Relaxed structures: C2/c LaNbO4(110) on P41212 SiO2(001)

3 cells of LaNbO4(110) on 4 of SiO2(001), with [1-12] along [110]; the film is strained by +2.2% and −3.2% in the plane and +0.8% along its normal. The learned potential PET-MAD placed the film on the substrate, for up to three pairs of terminations. DFT then relaxed up to 6 Å on each side of the interface, with the rest of the substrate held and the rest of the film rigid, and the same atoms of each slab alone.

The interface (24 La, 24 Nb, 184 O and 44 Si atoms), relaxed in r2SCAN+rVV10:
276
Lattice="4.9536 4.9536 0 -9.9073 9.9073 0 0 0 51.84" pbc="T T F"
O -1.911 6.255 6.606
O 3.043 6.255 6.606
O -6.865 11.208 6.606
O -1.911 11.208 6.606
Si -3.047 5.896 7.532
Si 1.907 5.896 7.532
Si -8.001 10.85 7.532
Si -3.047 10.85 7.532
O -3.693 4.457 7.831
O 1.261 4.457 7.831
O -8.646 9.41 7.831
O -3.693 9.41 7.831
O 1.221 1.936 8.603
O -3.732 6.889 8.603
O 1.221 6.889 8.603
O -3.732 11.843 8.603
Si -3.45 3.454 9.078
Si 1.504 3.454 9.078
Si -8.403 8.407 9.078
Si -3.45 8.407 9.078
O -1.915 3.633 9.55
O 3.039 3.633 9.55
O -6.868 8.587 9.55
O -1.915 8.587 9.55
O 0.56 3.786 10.339
O -4.394 8.74 10.339
O 0.56 8.74 10.339
O -4.393 13.693 10.339
Si -0.968 3.989 10.806
Si 3.986 3.989 10.806
Si -5.921 8.943 10.806
Si -0.968 8.943 10.806
O -1.185 5.525 11.249
O 3.769 5.525 11.249
O -6.139 10.479 11.249
O -1.185 10.479 11.249
O -1.302 3.046 12.07
O -6.256 7.999 12.07
O -1.302 7.999 12.07
O -6.256 12.953 12.07
Si -1.512 1.512 12.52
Si -6.466 6.466 12.52
Si -1.513 6.466 12.52
Si -6.466 11.42 12.52
O -3.046 6.256 12.97
O 1.908 6.256 12.97
O -7.999 11.21 12.97
O -3.046 11.21 12.97
O -0.569 1.174 13.784
O -5.523 6.128 13.784
O -0.569 6.128 13.784
O -5.523 11.082 13.784
Si 0.964 0.964 14.234
Si -3.989 5.918 14.234
Si 0.964 5.918 14.234
Si -3.989 10.872 14.234
O -3.779 4.385 14.684
O 1.174 4.385 14.684
O -8.733 9.338 14.684
O -3.779 9.338 14.684
O 1.302 1.908 15.498
O -3.651 6.862 15.498
O 1.302 6.862 15.498
O -3.651 11.815 15.498
Si -3.441 3.441 15.948
Si 1.513 3.441 15.948
Si -8.395 8.395 15.948
Si -3.441 8.395 15.948
O -1.908 3.651 16.398
O 3.046 3.651 16.398
O -6.862 8.605 16.398
O -1.908 8.605 16.398
O 0.569 3.779 17.212
O -4.385 8.733 17.212
O 0.569 8.733 17.212
O -4.385 13.687 17.212
Si -0.964 3.989 17.662
Si 3.989 3.989 17.662
Si -5.918 8.943 17.662
Si -0.964 8.943 17.662
O -1.174 5.523 18.112
O 3.779 5.523 18.112
O -6.128 10.476 18.112
O -1.174 10.476 18.112
O -1.302 3.046 18.926
O -6.256 7.999 18.926
O -1.302 7.999 18.926
O -6.256 12.953 18.926
Si -1.512 1.512 19.375
Si -6.466 6.466 19.375
Si -1.513 6.466 19.375
Si -6.466 11.42 19.375
O -3.08 6.285 19.681
O 1.901 6.249 19.809
O -7.983 11.112 19.854
O -3.024 11.121 19.869
O -0.545 1.156 20.642
O -5.522 11.157 20.642
O -5.517 6.222 20.656
O -0.59 6.154 20.658
Si -3.97 5.948 20.969
Si 0.957 5.944 21.082
Si -4.023 10.833 21.114
Si -8.917 10.846 21.153
O -3.824 4.369 21.277
O 1.128 4.43 21.575
O -4.04 9.275 21.557
O -8.707 9.369 21.789
O -3.442 6.804 22.227
O 1.373 1.988 22.324
O 1.36 6.93 22.304
O -3.648 11.75 22.38
Si -3.445 3.55 22.596
Si -3.442 8.341 22.733
Si 1.57 3.511 22.828
O -1.905 3.955 22.994
O -1.959 8.899 23.008
Si -3.511 13.245 22.99
O 2.972 4.023 23.393
O -6.973 8.423 23.611
O 0.592 8.894 23.856
O 0.472 3.661 24.055
O -5.893 6.075 24.138
O -4.388 8.334 24.082
Si -1.059 3.313 24.189
Si -0.943 9.402 24.197
O -4.548 13.447 24.211
Si -5.863 7.65 24.521
Si -6.13 13.233 24.692
O -6.787 11.789 24.801
O -1.712 2.219 25.035
O -1.34 8.659 25.517
O 3.713 4.257 26.033
O -5.99 7.952 26.087
O -0.938 5.955 26.245
La -8.479 10.94 26.266
La 1.039 7.569 26.372
La -3.487 9.241 26.498
O 1.07 3.321 26.898
O -3.85 4.986 26.942
O -3.846 11.638 26.922
O -1.733 3.555 27.374
O -1.605 10.458 27.364
O -6.671 11.853 27.45
Nb -2.144 5.671 27.565
Nb 2.615 4.048 27.703
Nb -7.251 7.41 27.738
O -7.758 9.229 27.742
O 2.096 5.832 27.78
O -2.817 7.464 27.829
O 0.148 1.325 28.335
O 0.13 7.981 28.464
O -4.748 9.651 28.454
Nb -0.457 3.074 28.657
Nb -0.36 9.787 28.69
Nb -5.368 11.396 28.718
O -1.028 5.299 29.154
O -6.008 7.131 29.203
O -5.978 13.608 29.15
O 1.257 3.825 29.432
O -3.663 12.184 29.425
O -3.811 5.54 29.612
O -1.709 9.444 29.937
O -1.686 2.728 30.009
La 1.112 6.325 30.007
La -3.796 7.989 30.024
La -8.779 9.681 29.976
O -6.607 11.034 30.048
La -2.283 4.694 31.342
O 0.575 1.625 31.413
La 2.675 3.066 31.359
O 0.575 8.229 31.413
O -4.379 9.881 31.413
La -2.263 11.326 31.356
O 2.61 5.502 31.832
O -2.344 7.153 31.832
O -7.297 8.805 31.832
O -0.114 5.704 32.171
O -5.068 7.355 32.171
O -5.068 13.96 32.171
Nb -0.778 1.32 32.644
Nb -0.778 7.925 32.644
Nb -5.732 9.576 32.644
O -1.403 3.035 32.924
O -1.403 9.64 32.924
O -6.357 11.291 32.924
O 1.521 3.492 33.462
O -3.433 5.144 33.462
O -3.433 11.748 33.462
Nb 0.89 5.208 33.739
Nb -4.064 6.859 33.739
Nb -4.064 13.464 33.739
O 0.227 0.823 34.212
O 0.227 7.428 34.212
O -4.727 9.079 34.212
O 2.456 5.981 34.551
O -2.497 7.632 34.551
O -7.451 9.283 34.551
La -2.556 3.469 35.04
O -0.461 4.904 34.972
O -5.414 6.555 34.972
La -2.556 10.073 35.04
La -7.51 11.725 35.04
O -5.414 13.16 34.972
O 1.828 3.708 36.443
La 3.921 5.141 36.374
O -3.125 5.359 36.443
La -1.032 6.792 36.374
La -5.986 8.443 36.374
O -3.125 11.964 36.443
O -1.09 2.632 36.862
O -1.09 9.237 36.862
O -6.044 10.888 36.862
O 1.139 1.182 37.2
O 1.139 7.787 37.2
O -3.814 9.438 37.2
Nb 0.476 3.404 37.673
Nb -4.478 5.055 37.673
Nb -4.478 11.66 37.673
O -0.149 5.118 37.953
O -5.103 6.769 37.953
O -5.103 13.374 37.953
O 2.774 5.575 38.491
O -2.179 7.227 38.491
O -7.133 8.878 38.491
Nb 2.144 7.291 38.769
Nb -2.81 8.943 38.769
Nb -7.764 10.594 38.769
O 1.48 2.906 39.242
O -3.473 4.557 39.242
O -3.473 11.162 39.242
O -1.244 3.11 39.581
O -1.244 9.715 39.581
O -6.198 11.366 39.581
O 0.793 6.987 40.001
O -4.161 8.638 40.001
O -9.114 10.29 40.001
La 3.651 3.901 40.07
La -1.303 5.552 40.07
La -6.256 7.203 40.07
La 0.21 2.294 41.39
La 0.21 8.899 41.39
La -4.744 10.55 41.39
O 3.079 5.789 41.485
O -1.874 7.44 41.485
O -6.828 9.091 41.485
O 0.248 4.685 41.753
O -4.706 6.336 41.753
O -4.706 12.941 41.753
O 2.39 3.223 42.324
O -2.563 4.874 42.324
O -2.563 11.479 42.324
Nb 1.728 5.431 42.688
Nb -3.226 7.082 42.688
Nb -8.18 8.733 42.688
O 1.02 7.166 42.973
O -3.934 8.817 42.973
O -8.888 10.469 42.973
O -0.845 2.718 43.59
O -0.845 9.323 43.59
O -5.798 10.974 43.59
Nb -1.666 4.402 43.982
Nb -1.666 11.007 43.982
Nb -6.62 12.658 43.982
O 2.706 4.986 44.247
O -2.248 6.637 44.247
O -7.201 8.288 44.247
O -0.104 5.233 44.643
O -5.058 6.885 44.643
O -5.058 13.489 44.643
La -0.088 0.945 44.883
La -0.088 7.55 44.883
La -5.042 9.201 44.883
O 2.076 2.162 45.213
O -2.878 3.813 45.213
O -2.878 10.418 45.213

The strained slab of C2/c LaNbO4(110) alone (24 La, 24 Nb and 96 O atoms), relaxed in r2SCAN+rVV10:
144
Lattice="4.9536 4.9536 0 -9.9073 9.9073 0 0 0 33.6" pbc="T T F"
O -0.659 5.823 7.273
O -5.614 7.472 7.274
O -5.614 14.079 7.273
La 1.494 7.057 7.613
La -3.461 8.706 7.614
La -8.414 10.359 7.614
O -3.425 4.422 7.846
O 1.527 2.77 7.85
O -3.428 11.025 7.851
O -1.268 3.037 8.248
O -1.268 9.641 8.248
O -6.222 11.293 8.248
Nb 3.093 3.59 8.521
Nb -1.86 5.24 8.52
Nb -6.815 6.891 8.521
O 2.282 5.286 8.9
O -2.672 6.937 8.9
O -7.627 8.588 8.9
O 0.369 0.838 9.529
O 0.37 7.443 9.529
O -4.585 9.093 9.529
Nb -0.313 2.586 9.819
Nb -0.314 9.19 9.82
Nb -5.266 10.841 9.819
O -0.951 4.778 10.183
O -5.905 6.428 10.184
O -5.905 13.034 10.183
O 1.2 3.313 10.719
O -3.755 4.964 10.719
O -3.754 11.569 10.719
O -1.665 2.211 11.021
O -1.665 8.815 11.022
O -6.618 10.467 11.021
La 1.212 5.713 11.106
La -3.741 7.364 11.106
La -8.695 9.015 11.106
La -2.237 4.114 12.433
La -2.238 10.718 12.433
La -7.191 12.37 12.433
O 0.625 1.018 12.505
O 0.626 7.623 12.505
O -4.328 9.274 12.505
O 2.661 4.896 12.925
O -2.293 6.547 12.925
O -7.247 8.198 12.925
O -0.064 5.097 13.263
O -5.017 6.748 13.263
O -5.017 13.353 13.263
Nb 4.226 5.668 13.736
Nb -0.727 7.319 13.736
Nb -5.681 8.97 13.736
O -1.352 2.429 14.016
O -1.352 9.033 14.016
O -6.306 10.685 14.016
O 1.571 2.886 14.554
O -3.382 4.537 14.554
O -3.382 11.142 14.554
Nb 0.941 4.602 14.832
Nb -4.013 6.253 14.832
Nb -4.013 12.858 14.832
O 0.277 6.821 15.304
O -4.676 8.472 15.304
O -9.63 10.123 15.304
O 2.507 5.374 15.643
O -2.447 7.026 15.643
O -7.4 8.677 15.643
La -2.506 2.862 16.132
O -0.41 4.298 16.064
O -5.364 5.949 16.064
La -2.506 9.467 16.132
La -7.459 11.118 16.132
O -5.364 12.554 16.064
O 1.879 3.102 17.535
La 3.972 4.534 17.466
O -3.075 4.753 17.535
La -0.982 6.186 17.466
La -5.935 7.837 17.466
O -3.075 11.358 17.535
O -1.039 2.025 17.954
O -1.039 8.63 17.954
O -5.993 10.281 17.954
O 1.19 7.18 18.293
O -3.764 8.832 18.293
O -8.717 10.483 18.293
Nb 0.526 2.797 18.766
Nb -4.427 4.448 18.766
Nb -4.427 11.053 18.766
O -0.098 4.512 19.046
O -5.052 6.163 19.046
O -5.052 12.768 19.046
O 2.825 4.969 19.583
O -2.129 6.62 19.583
O -7.082 8.271 19.583
Nb 2.194 6.685 19.861
Nb -2.759 8.336 19.861
Nb -7.713 9.988 19.861
O 1.531 2.299 20.334
O -3.422 3.951 20.334
O -3.422 10.556 20.334
O -1.193 2.504 20.673
O -1.193 9.109 20.673
O -6.147 10.76 20.673
O 0.844 6.381 21.093
O -4.11 8.032 21.093
O -9.063 9.683 21.093
La -1.252 4.945 21.162
La -6.206 6.597 21.162
La -6.206 13.202 21.162
La 0.26 1.688 22.483
La 0.26 8.292 22.483
La -4.693 9.944 22.483
O 3.13 5.182 22.577
O -1.823 6.834 22.577
O -6.777 8.485 22.577
O 0.299 4.078 22.845
O -4.655 5.73 22.845
O -4.655 12.335 22.845
O 2.441 2.616 23.417
O -2.513 4.267 23.417
O -2.513 10.872 23.417
Nb 1.778 4.825 23.78
Nb -3.175 6.476 23.78
Nb -3.175 13.081 23.78
O 1.07 6.56 24.065
O -3.883 8.211 24.065
O -8.837 9.862 24.065
O -0.794 2.111 24.683
O -0.794 8.716 24.683
O -5.748 10.367 24.683
Nb -1.616 3.796 25.074
Nb -1.616 10.401 25.074
Nb -6.569 12.052 25.074
O 2.757 4.379 25.339
O -2.197 6.031 25.339
O -7.151 7.682 25.339
O -0.053 4.627 25.735
O -5.007 6.278 25.735
O -5.007 12.883 25.735
La -0.037 0.339 25.976
La -0.037 6.943 25.976
La -4.991 8.595 25.976
O -2.827 3.207 26.306
O -2.827 9.811 26.306
O -7.781 11.463 26.306

The interface (24 La, 24 Nb, 184 O and 44 Si atoms), relaxed in r2SCAN+rVV10:
276
Lattice="4.9536 4.9536 0 -9.9073 9.9073 0 0 0 51.2" pbc="T T F"
O -0.788 1.311 6.504
O -5.742 6.264 6.504
O -0.788 6.264 6.504
O -5.742 11.218 6.504
Si 0.475 0.944 7.249
Si -4.478 5.897 7.249
Si 0.475 5.897 7.249
Si -4.478 10.851 7.249
O -3.851 4.433 7.416
O 1.103 4.433 7.416
O -8.805 9.386 7.416
O -3.851 9.386 7.416
O 1.343 1.916 8.184
O -3.611 6.87 8.184
O 1.343 6.87 8.184
O -3.611 11.824 8.184
Si -3.424 3.457 8.635
Si 1.529 3.457 8.635
Si -8.378 8.41 8.635
Si -3.424 8.41 8.635
O -1.89 3.669 9.072
O 3.064 3.669 9.072
O -6.844 8.622 9.072
O -1.89 8.622 9.072
O 0.587 3.775 9.914
O -4.367 8.728 9.914
O 0.587 8.728 9.914
O -4.367 13.682 9.914
Si -0.953 3.99 10.347
Si -5.907 8.944 10.347
Si -0.953 8.944 10.347
Si -5.907 13.897 10.347
O -1.163 5.529 10.785
O 3.791 5.529 10.785
O -6.117 10.483 10.785
O -1.163 10.483 10.785
O -1.302 3.046 11.605
O -6.256 7.999 11.605
O -1.302 7.999 11.605
O -6.256 12.953 11.605
Si -1.512 1.512 12.055
Si -6.466 6.466 12.055
Si -1.513 6.466 12.055
Si -6.466 11.42 12.055
O -3.046 6.256 12.505
O 1.908 6.256 12.505
O -7.999 11.21 12.505
O -3.046 11.21 12.505
O -0.569 1.174 13.319
O -5.523 6.128 13.319
O -0.569 6.128 13.319
O -5.523 11.082 13.319
Si 0.964 0.964 13.768
Si -3.989 5.918 13.768
Si 0.964 5.918 13.768
Si -3.989 10.872 13.768
O -3.779 4.385 14.218
O 1.174 4.385 14.218
O -8.733 9.338 14.218
O -3.779 9.338 14.218
O 1.302 1.908 15.032
O -3.651 6.862 15.032
O 1.302 6.862 15.032
O -3.651 11.815 15.032
Si -3.441 3.441 15.482
Si 1.513 3.441 15.482
Si -8.395 8.395 15.482
Si -3.441 8.395 15.482
O -1.908 3.651 15.932
O 3.046 3.651 15.932
O -6.862 8.605 15.932
O -1.908 8.605 15.932
O 0.569 3.779 16.746
O -4.385 8.733 16.746
O 0.569 8.733 16.746
O -4.385 13.687 16.746
Si -0.964 3.989 17.196
Si 3.989 3.989 17.196
Si -5.918 8.943 17.196
Si -0.964 8.943 17.196
O -1.174 5.523 17.646
O 3.779 5.523 17.646
O -6.128 10.476 17.646
O -1.174 10.476 17.646
O -1.302 3.046 18.46
O -6.256 7.999 18.46
O -1.302 7.999 18.46
O -6.256 12.953 18.46
Si -1.512 1.512 18.91
Si -6.466 6.466 18.91
Si -1.513 6.466 18.91
Si -6.466 11.42 18.91
O 1.892 6.227 19.251
O -3.023 6.253 19.425
O -8.013 11.247 19.365
O -3.037 11.302 19.452
O -5.518 6 20.129
O -0.573 1.141 20.179
O -0.506 6.164 20.16
O -5.575 11.08 20.176
Si 0.975 0.992 20.647
Si 1.041 5.937 20.584
Si -4.006 5.895 20.654
Si -4.057 10.946 20.655
O -3.889 9.39 21.031
O 1.291 4.421 21.08
O -8.593 9.391 21.131
O -3.65 4.431 21.223
O 1.652 6.897 21.743
O 1.239 1.967 21.914
O -3.869 6.895 21.902
O -3.957 11.88 21.961
Si -3.542 8.424 22.25
Si -3.349 3.403 22.417
Si 1.531 3.484 22.379
Si -3.507 13.364 22.413
O -1.952 8.551 22.499
O -6.928 8.143 22.883
O 3.017 3.537 23.003
O -0.921 6.103 22.971
O -2.071 3.766 23.344
Si -1.069 7.643 23.519
O 0.441 8.271 23.544
O 0.527 3.958 23.557
O -4.405 8.782 23.592
O -4.418 14.015 23.615
Si -0.859 4.733 23.846
Si 3.893 4.353 24.112
Si -6 8.664 24.114
O 3.47 5.871 24.311
O -6.535 10.062 24.579
O -1.663 7.676 24.96
O -0.858 5.164 25.408
O -5.846 7.596 25.363
O -5.947 13.623 25.615
La 1.76 6.947 25.71
La -8.414 10.447 25.811
La -3.3 8.833 25.986
O -3.546 4.345 26.396
O 1.233 2.783 26.466
O -3.54 11.132 26.56
O -1.22 9.914 26.661
O -1.417 2.953 26.761
O -6.478 11.358 26.946
Nb -2.006 5.141 27.012
Nb -6.876 6.987 26.986
Nb 2.833 3.458 27.196
O -7.657 8.66 27.245
O 2.289 5.27 27.272
O -2.684 6.84 27.32
O 0.284 7.3 27.725
O 0.267 0.747 27.913
O -4.669 9.043 27.908
Nb -0.233 9.061 28.054
Nb -0.285 2.485 28.199
Nb -5.277 10.78 28.295
O -0.979 4.756 28.592
O -6.028 6.688 28.644
O -5.951 13.09 28.733
O 1.308 3.302 28.997
O -3.782 4.921 29.041
O -3.84 11.574 29.247
O -1.651 8.835 29.251
O -1.636 2.197 29.463
La 1.225 5.746 29.456
La -3.752 7.381 29.496
La -8.683 9.027 29.499
O -6.591 10.413 29.538
La -2.219 4.101 30.831
La -2.209 10.714 30.8
O 0.64 1.017 30.895
O 0.64 7.622 30.895
O -4.314 9.273 30.895
La -7.155 12.368 30.859
O 2.675 4.895 31.314
O -2.279 6.546 31.314
O -7.232 8.197 31.314
O -0.049 5.096 31.652
O -5.003 6.747 31.652
O -5.003 13.352 31.652
Nb -0.713 0.713 32.125
Nb -0.713 7.318 32.125
Nb -5.667 8.969 32.125
O -1.338 2.427 32.405
O -1.338 9.032 32.405
O -6.292 10.684 32.405
O 1.586 2.885 32.943
O -3.368 4.536 32.943
O -3.368 11.141 32.943
Nb 0.955 4.601 33.221
Nb -3.999 6.252 33.221
Nb -3.999 12.857 33.221
O 0.292 6.82 33.694
O -4.662 8.471 33.694
O -9.616 10.122 33.694
O 2.521 5.373 34.033
O -2.433 7.024 34.033
O -7.386 8.676 34.033
La -2.491 2.861 34.522
O -0.396 4.296 34.453
O -5.349 5.948 34.453
La -2.491 9.466 34.522
La -7.445 11.117 34.522
O -5.349 12.553 34.453
O 1.893 3.1 35.924
La 3.986 4.533 35.856
O -3.06 4.752 35.924
La -0.967 6.184 35.856
La -5.921 7.836 35.856
O -3.06 11.357 35.924
O -1.025 2.024 36.343
O -1.025 8.629 36.343
O -5.979 10.28 36.343
O 1.204 7.179 36.682
O -3.749 8.831 36.682
O -8.703 10.482 36.682
Nb 0.541 2.796 37.155
Nb -4.413 4.447 37.155
Nb -4.413 11.052 37.155
O -0.084 4.511 37.435
O -5.038 6.162 37.435
O -5.038 12.767 37.435
O 2.839 4.968 37.973
O -2.114 6.619 37.973
O -7.068 8.27 37.973
Nb 2.209 6.684 38.251
Nb -2.745 8.335 38.251
Nb -7.699 9.986 38.251
O 1.545 2.298 38.723
O -3.408 3.95 38.723
O -3.408 10.554 38.723
O -1.179 2.503 39.062
O -1.179 9.108 39.062
O -6.133 10.759 39.062
O 0.858 6.38 39.483
O -4.096 8.031 39.483
O -9.049 9.682 39.483
La -1.238 4.944 39.551
La -6.191 6.596 39.551
La -6.191 13.2 39.551
La 0.275 1.686 40.872
La 0.275 8.291 40.872
La -4.679 9.943 40.872
O 3.144 5.181 40.966
O -1.809 6.832 40.966
O -6.763 8.484 40.966
O 0.313 4.077 41.234
O -4.641 5.729 41.234
O -4.641 12.333 41.234
O 2.455 2.615 41.806
O -2.498 4.266 41.806
O -2.498 10.871 41.806
Nb 1.792 4.824 42.17
Nb -3.161 6.475 42.17
Nb -8.115 8.126 42.17
O 1.085 6.559 42.455
O -3.869 8.21 42.455
O -8.823 9.861 42.455
O -0.78 2.11 43.072
O -0.78 8.715 43.072
O -5.734 10.366 43.072
Nb -1.601 3.795 43.464
Nb -1.601 10.399 43.464
Nb -6.555 12.051 43.464
O 2.771 4.378 43.728
O -2.183 6.029 43.728
O -7.136 7.681 43.728
O -0.039 4.626 44.125
O -4.993 6.277 44.125
O -4.993 12.882 44.125
La -0.023 0.337 44.365
La -0.023 6.942 44.365
La -4.977 8.594 44.365
O -2.813 3.205 44.695
O -2.813 9.81 44.695
O -7.767 11.461 44.695
